Relaxed surfaces of Zr3ON (R-3)

Miller indices refer to the conventional cell with roughly a = 5.7 Å, c = 15.8 Å. A slab's termination, or an adsorbate's site, needn't be the most stable one. Unless it was free, the lattice is the bulk crystal's, which may come from another functional.

A (0001) slab (6 N, 6 O and 18 Zr atoms), relaxed in r2SCAN:
30
Lattice="5.6417 0 0 -2.8209 4.8859 0 0 0 30.5326" pbc="T T F"
O 0 0 7.816
Zr 3.792 0.004 8.765
Zr 0.929 1.6 8.765
Zr 3.742 3.282 8.765
N 0 3.257 10.001
N 2.821 1.629 10.099
Zr -0.944 1.671 11.297
Zr 1.846 3.233 11.297
Zr -0.902 4.868 11.297
O 0 0 12.563
O 0 3.257 12.735
Zr 3.791 0.016 13.994
Zr 0.94 1.595 13.994
Zr 3.732 3.275 13.994
N 2.821 1.629 15.205
N 0 0 15.328
Zr 1.881 0.034 16.538
Zr 4.672 1.612 16.538
Zr 1.91 3.24 16.538
O 0 3.257 17.798
O 2.821 1.629 17.97
Zr 0.902 1.646 19.236
Zr -1.846 3.282 19.236
Zr 0.944 4.844 19.236
N 0 0 20.434
N 0 3.257 20.532
Zr 1.892 0.029 21.768
Zr 4.671 1.624 21.768
Zr 1.9 3.233 21.768
O 2.821 1.629 22.717

A (11-23) slab (10 N, 10 O and 30 Zr atoms), relaxed in r2SCAN:
50
Lattice="6.164 0 0 2.5819 9.4245 0 0 0 27.3364" pbc="T T F"
O 6.999 8.2 7.773
Zr 5.193 8.828 8.521
N 1.431 1.321 8.627
Zr 3.218 2.539 8.645
N 2.179 4.483 8.569
Zr 4.129 5.575 8.695
Zr 5.651 0.118 8.878
Zr 6.456 3.312 8.923
Zr 7.286 6.415 8.936
O 5.249 7.024 9.896
O 4.512 3.807 9.987
Zr 1.582 1.219 10.973
Zr 2.432 4.403 11.003
Zr 3.292 7.551 10.969
N 5.75 0.118 11.115
N 7.559 6.384 11.195
Zr 4.69 2.06 11.412
Zr 5.562 5.275 11.423
Zr 6.422 8.36 11.37
O 2.639 2.639 12.396
O 4.502 8.895 12.477
Zr 6.045 0.045 13.403
Zr 7.74 6.29 13.44
Zr 6.881 3.204 13.478
N 4.995 2.014 13.68
N 5.751 5.174 13.656
Zr 3.006 0.898 13.896
Zr 3.865 3.984 13.858
Zr 4.702 7.143 13.934
O 1.943 4.549 14.94
O 2.662 7.717 14.859
Zr 5.184 1.913 15.913
Zr 6.057 5.127 15.924
Zr 6.906 8.252 15.966
N 3.188 0.803 16.142
N 4.996 7.07 16.221
Zr 2.151 2.785 16.333
Zr 3 5.969 16.363
Zr 3.872 9.061 16.367
O 6.234 3.381 17.349
O 5.497 0.164 17.44
Zr 3.46 0.773 18.4
Zr 4.291 3.876 18.413
Zr 5.096 7.07 18.458
Zr 0.454 1.613 18.641
Zr 1.364 4.649 18.691
N 3.152 5.867 18.709
N 2.403 2.704 18.768
Zr 8.135 7.784 18.815
O 6.329 8.412 19.563

A (10-11) slab (6 N, 6 O and 18 Zr atoms), relaxed in r2SCAN:
30
Lattice="5.6417 0 0 -2.8209 5.4806 0 0 0 28.2646" pbc="T T F"
Zr 1.095 0.782 7.69
O 0.089 5.202 7.967
Zr 1.677 3.764 8.404
N -0.007 2.366 8.673
Zr 3.765 1.333 9.144
Zr -0.959 4.225 9.78
N 2.813 3.053 10.183
Zr 0.969 1.731 10.634
O 2.842 0.417 11.064
Zr 1.913 4.689 11.419
Zr 3.734 2.259 12.183
O -0.005 1.045 12.556
Zr -0.963 5.178 12.988
N 2.809 3.9 13.368
Zr 0.93 2.734 13.777
Zr 4.711 0.17 14.488
N 0.012 4.484 14.897
Zr 3.784 3.207 15.277
O 0.005 1.859 15.709
Zr 1.907 0.645 16.082
Zr 0.908 3.695 16.846
O 2.8 2.487 17.2
Zr 4.673 1.173 17.631
N 0.008 5.331 18.082
Zr -1.862 4.159 18.484
Zr 1.877 1.571 19.121
N 0.007 0.537 19.591
Zr 1.144 4.62 19.861
O 2.732 3.183 20.298
Zr 4.547 2.121 20.575

A (10-14) slab (8 N, 8 O and 24 Zr atoms), relaxed in r2SCAN:
40
Lattice="5.6417 0 0 0 8.356 0 0 0 27.1759" pbc="T T F"
Zr 1.738 3.126 7.685
N 5.62 2.289 8.512
Zr 4.808 4.499 8.588
O 0.097 6.508 8.633
Zr 0.92 0.25 8.685
N 2.824 3.649 9.424
O 2.805 7.857 9.398
Zr 3.732 1.594 9.505
Zr 1.947 5.719 9.524
Zr 4.654 7.018 10.53
Zr 0.973 2.834 10.565
Zr 3.738 4.107 11.494
Zr 1.857 8.256 11.546
O 2.857 1.971 11.618
N 2.812 6.151 11.583
O 5.634 3.336 12.507
N 0 7.484 12.506
Zr 4.74 1.183 12.601
Zr 0.94 5.412 12.571
Zr 3.777 6.631 13.537
Zr 1.865 2.463 13.639
Zr 4.701 3.681 14.605
Zr 0.902 7.911 14.575
N 0 1.61 14.67
O 0.007 5.758 14.669
Zr 3.784 0.838 15.63
N 2.83 2.943 15.592
O 2.784 7.123 15.558
Zr 1.904 4.987 15.682
Zr 0.987 2.076 16.646
Zr 4.668 6.26 16.611
Zr 3.695 3.374 17.652
Zr 1.91 7.5 17.67
O 2.837 1.237 17.778
N 2.818 5.445 17.752
Zr 4.722 0.488 18.491
O 5.544 2.585 18.543
Zr 0.833 4.595 18.588
N 0.022 6.805 18.664
Zr 3.904 5.968 19.491
